Relaxed structures: Er3Si5 on Si(001), with segregated Se

The contact is strained to fit the semiconductor's face, in one or more orientations, and the learned potential PET-MAD chose the terminations. DFT then relaxed each cell, with the semiconductor's middle held.

A periodic cell with two interfaces (Er30Se2Si140), relaxed in r2SCAN:
172
Lattice="7.6929 0 0 0 11.5393 0 -3.8628 0.1983 38.024" pbc="T T T"
Si 0 1.923 0.68
Si 3.846 1.923 0.68
Si 0 5.77 0.68
Si 3.846 5.77 0.68
Si 0 9.616 0.68
Si 3.846 9.616 0.68
Si 1.923 1.923 2.04
Si 5.77 1.923 2.04
Si 1.923 5.77 2.04
Si 5.77 5.77 2.04
Si 1.923 9.616 2.04
Si 5.77 9.616 2.04
Si 1.923 3.846 3.4
Si 5.77 3.846 3.4
Si 1.923 7.693 3.4
Si 5.77 7.693 3.4
Si 1.923 11.539 3.4
Si 5.77 11.539 3.4
Si 0 3.846 4.76
Si 3.846 3.846 4.76
Si 0 7.693 4.76
Si 3.846 7.693 4.76
Si 0 11.539 4.76
Si 3.846 11.539 4.76
Si 3.845 1.908 6.149
Si 0 1.956 6.102
Si -0.001 5.762 6.123
Si 3.845 5.769 6.14
Si -0.001 9.581 6.105
Si 3.845 9.627 6.159
Si 1.899 1.941 7.491
Si 5.792 1.942 7.489
Si 1.906 5.758 7.501
Si 5.784 5.757 7.501
Si 1.895 9.572 7.502
Si 5.795 9.572 7.502
Si 1.212 11.531 8.595
Si 6.476 11.531 8.594
Si 1.924 3.846 8.886
Si 5.765 3.845 8.885
Si 1.884 7.662 8.896
Si 5.804 7.661 8.896
Si 3.844 7.728 10.23
Si -0.002 3.859 10.27
Si 3.844 3.866 10.263
Si -0.003 7.713 10.346
Se 3.843 0.063 10.605
Si -0.004 11.566 10.559
Er 1.978 9.693 11.493
Er 5.707 9.693 11.495
Er 1.931 1.896 11.576
Er 5.754 1.897 11.576
Er 1.908 5.831 11.579
Er 5.778 5.831 11.579
Si -0.004 3.891 12.625
Si 3.842 3.853 12.638
Si 3.843 7.757 12.577
Si -0.003 8.032 12.785
Si -0.004 11.315 12.866
Si 3.842 9.808 13.746
Si 3.843 1.811 13.804
Si -0.004 5.892 13.846
Si -0.004 1.933 13.868
Si 3.843 5.826 13.862
Er 1.924 3.898 14.878
Er 5.761 3.898 14.877
Er 1.929 0.082 15.017
Er 5.757 0.081 15.017
Er 1.953 7.707 14.983
Er 5.732 7.708 14.983
Si -0.004 9.647 15.891
Si 3.843 9.672 16.086
Si 3.843 2.204 16.211
Si -0.004 2.228 16.253
Si -0.004 5.549 16.257
Si 3.843 5.577 16.264
Si -0.003 7.712 17.216
Si -0.003 11.612 17.204
Si 3.843 0.1 17.272
Si 3.843 7.706 17.285
Er 1.93 1.941 18.427
Er 5.756 1.941 18.427
Er 1.897 9.674 18.375
Er 5.789 9.674 18.375
Er 1.93 5.895 18.454
Er 5.755 5.895 18.454
Si -0.004 3.928 19.301
Si 3.843 3.938 19.325
Si -0.004 7.795 19.589
Si 3.843 7.883 19.645
Si 3.843 11.455 19.621
Si -0.003 11.553 19.565
Si -0.003 2.039 20.706
Si 3.842 2.019 20.665
Si -0.004 5.791 20.744
Si 3.843 5.807 20.814
Si -0.003 9.671 21.04
Er -1.946 0.114 21.835
Er 1.94 0.114 21.834
Er -1.926 3.927 21.816
Er 1.919 3.928 21.816
Er -1.924 7.718 21.88
Er 1.917 7.718 21.88
Si 3.844 9.631 22.838
Si -0.003 2.116 23.042
Si 3.843 2.105 23.004
Si -0.003 5.743 23.131
Si 3.843 4.267 24.027
Si 3.842 7.499 24.037
Si -0.004 8.019 23.996
Si -0.004 11.439 23.979
Si 3.842 11.607 24.074
Er -1.956 2 25.107
Er 1.952 1.998 25.107
Er -1.979 9.709 25.182
Er 1.974 9.709 25.182
Er -1.82 5.888 25.33
Er 1.816 5.889 25.331
Se -0.002 3.724 26.125
Si -0.002 0.183 26.375
Si 3.846 0.155 26.426
Si 3.847 3.99 26.402
Si 3.846 7.788 26.404
Si -0.001 7.945 26.39
Si -0.013 2.042 27.808
Si 3.833 2.103 27.78
Si 3.832 5.883 27.799
Si 3.834 9.747 27.782
Si -0.013 9.825 27.765
Si -0.018 6.29 27.946
Si -1.944 2.122 29.166
Si 1.916 2.121 29.167
Si -1.959 5.983 29.179
Si 1.925 5.98 29.176
Si -1.931 9.798 29.155
Si 1.902 9.797 29.155
Si -1.937 0.188 30.521
Si 1.907 0.187 30.521
Si -1.935 4.047 30.524
Si 1.905 4.046 30.524
Si -1.954 7.892 30.544
Si 1.922 7.89 30.542
Si -0.015 0.192 31.896
Si 3.831 0.196 31.895
Si -0.015 4.045 31.897
Si 3.831 4.047 31.892
Si -0.015 7.89 31.895
Si 3.83 7.904 31.921
Si -0.016 2.121 33.264
Si 3.83 2.121 33.264
Si -0.016 5.968 33.264
Si 3.83 5.968 33.264
Si -0.016 9.814 33.264
Si 3.83 9.814 33.264
Si -1.94 2.121 34.624
Si 1.907 2.121 34.624
Si -1.94 5.968 34.624
Si 1.907 5.968 34.624
Si -1.94 9.814 34.624
Si 1.907 9.814 34.624
Si -1.94 0.198 35.984
Si 1.907 0.198 35.984
Si -1.94 4.045 35.984
Si 1.907 4.045 35.984
Si -1.94 7.891 35.984
Si 1.907 7.891 35.984
Si -0.016 0.198 37.344
Si 3.83 0.198 37.344
Si -0.016 4.045 37.344
Si 3.83 4.045 37.344
Si -0.016 7.891 37.344
Si 3.83 7.891 37.344

A periodic cell with two interfaces (Er16Se2Si95), relaxed in r2SCAN:
113
Lattice="7.6929 0 0 0 7.6929 0 0.7028 1.5908 38.6433" pbc="T T T"
Si 3.846 1.923 0.68
Si 7.693 1.923 0.68
Si 3.846 5.77 0.68
Si 7.693 5.77 0.68
Si 1.923 1.923 2.04
Si 5.77 1.923 2.04
Si 1.923 5.77 2.04
Si 5.77 5.77 2.04
Si 1.923 3.846 3.4
Si 5.77 3.846 3.4
Si 1.923 7.693 3.4
Si 5.77 7.693 3.4
Si 3.846 3.846 4.76
Si 7.693 3.846 4.76
Si 3.846 7.693 4.76
Si 7.693 7.693 4.76
Si 3.841 1.943 6.128
Si 7.685 1.94 6.126
Si 3.844 5.747 6.132
Si 7.694 5.749 6.134
Si 1.913 1.962 7.49
Si 5.762 1.955 7.497
Si 1.924 5.722 7.508
Si 5.767 5.713 7.5
Si 1.923 7.698 8.768
Si 5.753 7.681 8.767
Si 1.916 3.829 8.966
Si 5.766 3.829 8.967
Si 3.837 7.682 10.106
Si 7.683 7.678 10.077
Si 3.84 3.808 10.368
Si 7.687 3.832 10.387
Si 3.827 1.777 11.638
Si 7.69 1.766 11.611
Si 3.829 5.852 11.573
Si 7.644 5.894 11.599
Si 1.911 6.486 12.814
Si 5.778 1.097 12.862
Si 1.9 1.243 12.924
Si 5.701 6.395 12.892
Si 1.483 5.74 15.036
Se 3.982 3.288 15.128
Si 6.18 1.78 15.153
Er 3.585 8.051 15.191
Er 1.154 2.855 15.423
Er 6.169 5.208 15.451
Si 0.328 7.675 15.653
Si 4.046 5.95 17.157
Si 1.629 0.865 17.442
Si 6.75 3.342 17.408
Er 3.914 3.155 17.976
Er 1.288 5.676 18.049
Er 6.407 8.263 18.053
Si 5.971 5.306 18.402
Si 3.594 7.885 18.425
Si 1.045 2.848 18.46
Si 7.079 6.358 20.148
Si 2.374 3.622 20.348
Si 4.378 1.603 20.35
Er 1.547 8.466 20.512
Er 6.834 3.453 20.579
Er 4.181 6.074 20.609
Si 1.328 5.58 21.093
Si 6.343 8.294 21.125
Si 4.537 3.759 22.292
Si 7.794 1.227 22.997
Si 2.037 6.941 22.97
Er 6.9 6.139 23.093
Er 1.76 3.655 23.221
Er 4.444 0.969 23.29
Si 6.51 3.165 23.52
Si 3.983 5.727 23.568
Si 2.302 1.547 25.211
Si 7.445 4.4 25.327
Er 4.502 3.716 25.514
Si 5.156 6.656 25.473
Er 7.19 1.409 25.773
Er 2.146 6.423 25.802
Si 1.673 3.569 26.368
Si 4.304 8.676 26.387
Er 6.524 5.548 27.666
Si 4.418 7.293 28.288
Si 0.767 2.666 28.421
Si 0.653 7.87 28.353
Se 4.606 3.417 28.48
Si 2.568 7.399 29.719
Si 6.366 7.531 29.74
Si 2.575 3.416 29.841
Si 6.583 3.437 29.827
Si 2.553 5.447 31.07
Si 6.471 5.503 31.067
Si 2.677 1.529 31.203
Si 6.479 1.589 31.255
Si 4.516 5.43 32.443
Si 0.743 1.596 32.54
Si 0.678 5.44 32.492
Si 4.554 1.588 32.574
Si 0.703 3.514 33.884
Si 4.549 3.514 33.884
Si 0.703 7.361 33.884
Si 4.549 7.361 33.884
Si 2.626 3.514 35.243
Si 6.472 3.514 35.243
Si 2.626 7.361 35.243
Si 6.472 7.361 35.243
Si 2.626 1.591 36.603
Si 6.472 1.591 36.603
Si 2.626 5.437 36.603
Si 6.472 5.437 36.603
Si 0.703 1.591 37.963
Si 4.549 1.591 37.963
Si 0.703 5.437 37.963
Si 4.549 5.437 37.963
